Relaxed structures: Cmc21 Ca3Ti2O7(100) on I-4 Cu2ZnSnS4(001)

2 cells of Ca3Ti2O7(100) on 2 of Cu2ZnSnS4(001), with [011] along [110]; the film is strained by −0.1% and −0.7% in the plane and +0.4% along its normal. The learned potential PET-MAD placed the film on the substrate, for up to three pairs of terminations. DFT then relaxed up to 6 Å on each side of the interface, with the rest of the substrate held and the rest of the film rigid, and the same atoms of each slab alone.

The interface (24 Ca, 20 Cu, 56 O, 40 S, 10 Sn, 16 Ti and 10 Zn atoms), relaxed in r2SCAN+rVV10:
176
Lattice="5.3958 5.3958 0 -5.3958 5.3958 0 0 0 60.48" pbc="T T F"
Sn -2.011 4.812 7.56
Cu -0.123 2.827 8.479
S 1.45 4.235 8.678
S 3.944 6.588 8.679
S -4.053 4.078 8.78
S -1.204 6.821 8.761
Zn 2.673 2.724 9.851
Zn 2.616 7.963 9.935
Cu 0.039 0.102 9.951
Cu -0.026 5.345 10.012
S 4.023 4.155 11.296
S -1.45 4.073 11.366
S 1.371 6.588 11.385
S -3.949 6.685 11.35
Sn 0.007 2.693 12.692
Cu -2.689 5.389 12.734
Cu 2.738 5.356 12.728
Sn -0.009 8.102 12.676
S -3.968 4.091 14.126
S 1.427 4.091 14.126
S -1.427 6.701 14.126
S 3.968 6.701 14.126
Zn 0 0 15.426
Cu -2.698 2.698 15.426
Cu 2.698 2.698 15.426
Zn 0 5.396 15.426
S 1.305 1.427 16.726
S -1.305 3.968 16.726
S 1.305 6.823 16.726
S -1.305 9.364 16.726
Cu 0 2.698 18.118
Sn -2.698 5.396 18.118
Sn 2.698 5.396 18.118
Cu 0 8.094 18.118
S -1.27 1.393 19.511
S 1.27 4.003 19.511
S -1.27 6.789 19.511
S 1.27 9.399 19.511
Cu 0 0 20.811
Zn -2.698 2.698 20.811
Zn 2.698 2.698 20.811
Cu 0 5.396 20.811
S -1.393 4.125 22.11
S 4.003 4.125 22.11
S -4.003 6.666 22.11
S 1.393 6.666 22.11
Sn 0 2.698 23.503
Cu -2.698 5.396 23.503
Cu 2.698 5.396 23.503
Sn 0 8.094 23.503
S -3.968 4.091 24.895
S 1.427 4.091 24.895
S -1.427 6.701 24.895
S 3.968 6.701 24.895
Zn 0 0 26.195
Cu -2.698 2.698 26.195
Cu 2.698 2.698 26.195
Zn 0 5.396 26.195
S 1.305 1.427 27.495
S -1.305 3.968 27.495
S 1.305 6.823 27.495
S -1.305 9.364 27.495
Cu 0.038 2.731 28.863
Sn 2.658 5.351 28.894
Sn -2.625 5.469 28.899
Cu -0.113 7.974 28.88
S 1.147 9.483 30.083
S -1.356 1.493 30.174
S 1.291 3.936 30.329
S -1.214 6.735 30.453
Cu -0.043 0.078 31.43
Zn 2.415 8.205 31.415
Zn 2.737 2.771 31.767
Cu 0.064 5.263 31.779
S -1.451 3.845 32.909
S -4.012 6.611 32.932
S 1.576 6.663 32.909
S -1.129 9.44 32.943
Sn 4.104 6.639 33.371
Cu -3.443 4.576 33.781
O -0.972 1.206 35.357
O 1.194 9.447 35.522
O 1.123 4.009 35.622
O -0.925 6.794 35.623
Ca 1.401 1.674 35.714
Ca -1.116 4.434 35.692
Ca 1.36 7.061 35.683
Ca -1.126 9.56 35.727
O -2.312 3.034 37.152
O -2.845 5.749 37.233
O 2.536 5.757 37.221
O -2.355 8.433 37.291
Ti -3.889 4.164 37.439
Ti 1.455 4.171 37.414
Ti -1.237 6.867 37.439
Ti -1.279 1.433 37.53
O 0.312 2.509 37.703
O 5.243 5.245 37.668
O 0.355 7.973 37.719
O -0.136 5.251 37.757
Ca -1.212 3.974 39.385
O -3.556 4.233 39.37
O 1.813 4.211 39.411
Ca 1.383 6.619 39.381
Ca -3.905 6.684 39.373
O -1.592 6.915 39.414
O 3.751 6.923 39.356
Ca -1.235 9.325 39.379
O 0.32 2.567 41.031
O -0.116 5.258 41.029
O 0.32 7.962 41.031
O -0.116 10.654 41.029
Ti -1.23 1.468 41.317
Ti -3.931 4.176 41.32
Ti 1.464 4.176 41.32
Ti -1.23 6.864 41.317
O -2.815 5.702 41.549
O 2.58 5.702 41.549
O -2.383 2.995 41.555
O -2.383 8.391 41.555
Ca 1.413 1.65 43.046
Ca -1.187 4.327 43.043
Ca 4.209 4.327 43.043
Ca 1.413 7.046 43.046
O -0.909 1.337 43.231
O 1.117 4.046 43.234
O -0.909 6.733 43.231
O 1.117 9.442 43.234
O -1.582 4.045 45.276
O 3.814 4.045 45.276
O -3.607 6.734 45.279
O 1.789 6.734 45.279
Ca -1.285 1.65 45.465
Ca -3.883 4.329 45.467
Ca 1.512 4.329 45.467
Ca -1.285 7.046 45.465
O -0.115 0.307 46.959
O 0.316 2.997 46.956
O -0.115 5.702 46.959
O 0.316 8.392 46.956
Ti -1.232 4.175 47.19
Ti 4.164 4.175 47.19
Ti -3.926 6.863 47.192
Ti 1.47 6.863 47.192
O -2.378 2.568 47.48
O -2.812 5.261 47.482
O 2.584 5.261 47.482
O -2.378 7.964 47.48
Ca -1.239 1.269 49.101
O 1.085 1.526 49.115
Ca -3.931 3.959 49.102
Ca 1.464 3.959 49.102
O -0.871 4.224 49.114
Ca -1.239 6.664 49.101
O 1.085 6.922 49.115
O -0.871 9.619 49.114
O -2.339 2.523 50.774
O -2.843 5.22 50.776
O 2.553 5.22 50.776
O -2.339 7.919 50.774
Ti 1.457 1.488 51.067
Ti -1.233 4.188 51.069
Ti 4.162 4.188 51.069
Ti 1.457 6.883 51.067
O -0.146 0.339 51.292
O 0.358 3.036 51.29
O -0.146 5.735 51.292
O 0.358 8.432 51.29
Ca -1.345 1.683 52.725
Ca -3.83 4.378 52.722
Ca 1.565 4.378 52.722
Ca -1.345 7.079 52.725
O -1.576 4.009 52.931
O 3.82 4.009 52.931
O -3.606 6.708 52.932
O 1.789 6.708 52.932

The strained slab of Cmc21 Ca3Ti2O7(100) alone (24 Ca, 56 O and 16 Ti atoms), relaxed in r2SCAN+rVV10:
96
Lattice="5.3958 5.3958 0 -5.3958 5.3958 0 0 0 30.72" pbc="T T F"
O -0.905 1.311 6.678
O 1.119 4.008 6.678
O -0.904 6.708 6.678
O 1.12 9.406 6.678
Ca 1.35 1.68 6.885
Ca -1.136 4.378 6.885
Ca 4.261 4.378 6.885
Ca 1.351 7.078 6.885
O -2.329 3.047 8.323
O -2.853 5.745 8.323
O 2.542 5.745 8.322
O -2.328 8.443 8.323
Ti -1.246 1.485 8.545
Ti -3.934 4.184 8.546
Ti 1.462 4.184 8.545
Ti -1.246 6.881 8.545
O 0.361 2.52 8.839
O -0.147 5.217 8.838
O 0.361 7.916 8.839
O -0.147 10.613 8.839
Ca -1.231 3.945 10.508
O -3.568 4.219 10.494
O 1.827 4.219 10.494
Ca 1.451 6.65 10.511
Ca -3.944 6.651 10.511
O -1.614 6.917 10.493
O 3.781 6.917 10.493
Ca -1.232 9.341 10.508
O 0.319 2.563 12.135
O -0.117 5.255 12.134
O 0.319 7.959 12.135
O -0.117 10.651 12.134
Ti -1.231 1.465 12.422
Ti -3.933 4.173 12.425
Ti 1.463 4.173 12.425
Ti -1.231 6.861 12.422
O -2.384 2.992 12.66
O -2.817 5.699 12.654
O 2.579 5.699 12.654
O -2.384 8.388 12.66
Ca -1.188 4.324 14.148
Ca 4.208 4.324 14.148
Ca 1.411 1.647 14.15
Ca 1.411 7.043 14.15
O -0.91 1.334 14.335
O 1.115 4.043 14.339
O -0.91 6.729 14.335
O 1.115 9.438 14.339
O -1.583 4.041 16.381
O 3.812 4.041 16.381
O -3.608 6.73 16.384
O 1.788 6.73 16.384
Ca -1.286 1.647 16.57
Ca -3.885 4.326 16.572
Ca 1.511 4.326 16.572
Ca -1.286 7.042 16.57
O -0.117 0.303 18.064
O 0.315 2.993 18.061
O -0.117 5.699 18.064
O 0.315 8.389 18.061
Ti -1.233 4.172 18.295
Ti 4.163 4.172 18.295
Ti -3.928 6.86 18.297
Ti 1.468 6.86 18.297
O -2.38 2.565 18.585
O -2.814 5.257 18.587
O 2.582 5.257 18.587
O -2.38 7.961 18.585
Ca -1.24 1.265 20.206
O 1.084 1.523 20.22
Ca -3.933 3.955 20.207
Ca 1.463 3.955 20.207
O -0.872 4.22 20.219
Ca -1.24 6.661 20.206
O 1.084 6.919 20.22
O -0.872 9.616 20.219
O -2.34 2.52 21.879
O -2.845 5.217 21.881
O 2.551 5.217 21.881
O -2.34 7.916 21.879
Ti 1.456 1.484 22.172
Ti -1.235 4.184 22.174
Ti 4.161 4.184 22.174
Ti 1.456 6.88 22.172
O -0.148 0.336 22.397
O 0.357 3.033 22.395
O -0.148 5.731 22.397
O 0.357 8.428 22.395
Ca -1.346 1.68 23.83
Ca -3.832 4.375 23.826
Ca 1.564 4.375 23.826
Ca -1.346 7.076 23.83
O -1.578 4.006 24.036
O 3.818 4.006 24.036
O -3.608 6.705 24.037
O 1.788 6.705 24.037

The interface (24 Ca, 20 Cu, 56 O, 40 S, 10 Sn, 16 Ti and 10 Zn atoms), relaxed in r2SCAN+rVV10:
176
Lattice="5.3958 5.3958 0 -5.3958 5.3958 0 0 0 60.48" pbc="T T F"
Cu 2.668 2.717 7.726
Zn 0.033 10.752 7.898
S -1.291 3.991 8.286
S 1.276 6.786 8.281
S 1.306 1.464 8.681
S -1.312 9.31 8.677
Cu -0.228 2.874 9.898
Sn -2.445 5.202 9.873
Sn 2.458 5.595 9.864
Cu 0.237 7.917 9.895
S -1.304 1.371 11.269
S 1.247 4.002 11.267
S -1.238 6.794 11.273
S 1.303 9.428 11.265
Zn 2.698 2.699 12.547
Zn -2.701 2.701 12.576
Cu 0.001 5.392 12.59
Cu 5.391 5.397 12.559
S -1.393 4.125 13.866
S 4.003 4.125 13.866
S -4.003 6.666 13.866
S 1.393 6.666 13.866
Sn 0 2.698 15.258
Cu -2.698 5.396 15.258
Cu 2.698 5.396 15.258
Sn 0 8.094 15.258
S -3.968 4.091 16.651
S 1.427 4.091 16.651
S -1.427 6.701 16.651
S 3.968 6.701 16.651
Zn 0 0 17.951
Cu -2.698 2.698 17.951
Cu 2.698 2.698 17.951
Zn 0 5.396 17.951
S 1.305 1.427 19.251
S -1.305 3.968 19.251
S 1.305 6.823 19.251
S -1.305 9.364 19.251
Cu 0 2.698 20.643
Sn -2.698 5.396 20.643
Sn 2.698 5.396 20.643
Cu 0 8.094 20.643
S -1.27 1.393 22.035
S 1.27 4.003 22.035
S -1.27 6.789 22.035
S 1.27 9.399 22.035
Cu 0 0 23.335
Zn -2.698 2.698 23.335
Zn 2.698 2.698 23.335
Cu 0 5.396 23.335
S -1.393 4.125 24.635
S 4.003 4.125 24.635
S -4.003 6.666 24.635
S 1.393 6.666 24.635
Sn 0 2.698 26.027
Cu -2.698 5.396 26.027
Cu 2.698 5.396 26.027
Sn 0 8.094 26.027
S -3.968 4.091 27.42
S 1.427 4.091 27.42
S -1.427 6.701 27.42
S 3.968 6.701 27.42
Cu -2.69 2.704 28.71
Cu 2.692 2.695 28.717
Zn 0.007 5.397 28.721
Zn 5.385 5.386 28.724
S 1.229 1.497 30.008
S -1.337 3.998 30.017
S 1.347 6.809 30.01
S -1.263 9.3 30.022
Sn 2.686 5.307 31.386
Sn -2.67 5.548 31.355
Cu -0.107 2.739 31.505
Cu 0.076 8.038 31.459
S -3.984 4.019 32.749
S 1.208 4.066 32.821
S 4.267 6.506 32.786
S -1.417 6.971 32.819
Zn -2.114 3.028 33.502
Cu 0.393 6.001 33.662
O -1.63 3.195 35.315
O 1.066 6.69 35.35
O 0.989 1.2 35.47
Ca -2.108 6.391 35.533
O -1.712 8.708 35.478
Ca 0.591 8.967 35.536
Ca 0.738 3.455 35.572
Ca 3.383 6.208 35.592
O -3.388 4.656 37.02
O -0.7 5.191 36.97
O 1.988 4.704 37.064
O 4.697 5.179 37.131
Ti 0.847 0.882 37.282
Ti -1.839 3.583 37.307
Ti 3.555 3.558 37.304
Ti 0.848 6.273 37.284
O 2.516 7.384 37.545
O -0.202 2.493 37.581
O -2.904 7.388 37.601
O -0.196 7.873 37.578
Ca 1.095 3.567 39.233
O -1.887 3.968 39.191
O 0.791 5.914 39.204
Ca -1.634 6.304 39.238
Ca 3.786 6.278 39.228
Ca 1.065 8.979 39.222
O 3.499 3.963 39.255
O -4.562 5.907 39.25
O -0.226 2.462 40.867
O -2.93 7.422 40.869
O 2.466 7.422 40.869
O -0.226 7.858 40.867
Ti 0.856 0.882 41.158
Ti -1.832 3.576 41.155
Ti 3.564 3.576 41.155
Ti 0.856 6.278 41.158
O -3.359 4.729 41.393
O 2.037 4.729 41.393
O -0.67 5.162 41.387
O 4.726 5.162 41.387
Ca 0.705 3.533 42.881
Ca -2.014 6.33 42.884
Ca 3.382 6.33 42.884
Ca 0.705 8.929 42.881
O 0.986 1.23 43.072
O -1.701 3.255 43.069
O 0.986 6.625 43.072
O -1.701 8.651 43.069
O 0.987 3.928 45.114
O -1.701 5.953 45.117
O 3.694 5.953 45.117
O 0.987 9.324 45.114
Ca 0.703 0.834 45.305
Ca -2.014 3.631 45.303
Ca 3.382 3.631 45.303
Ca 0.703 6.23 45.305
O -0.67 2.462 46.797
O -3.36 7.426 46.794
O 2.036 7.426 46.794
O -0.67 7.858 46.797
Ti 0.857 3.578 47.028
Ti -1.831 6.272 47.03
Ti 3.564 6.272 47.03
Ti 0.857 8.974 47.028
O -2.932 4.725 47.318
O 2.464 4.725 47.318
O -0.229 5.159 47.32
O -0.229 10.554 47.32
Ca -1.632 3.585 48.939
Ca -4.322 6.278 48.94
Ca 1.074 6.278 48.94
Ca -1.632 8.981 48.939
O 0.808 3.217 48.952
O -1.89 6.657 48.953
O 3.506 6.657 48.953
O 0.808 8.613 48.952
O -2.887 4.685 50.612
O 2.509 4.685 50.612
O -0.188 5.189 50.614
O -0.188 10.585 50.614
Ti 0.845 3.58 50.907
Ti -1.851 6.285 50.905
Ti 3.545 6.285 50.905
Ti 0.844 8.976 50.907
O -0.703 2.493 51.13
O -3.399 7.384 51.128
O 1.996 7.384 51.128
O -0.703 7.889 51.13
Ca 0.654 0.781 52.56
Ca -2.047 3.691 52.563
Ca 3.349 3.691 52.563
Ca 0.654 6.177 52.56
O 1.023 3.922 52.769
O -1.676 5.953 52.77
O 3.719 5.953 52.77
O 1.023 9.318 52.769
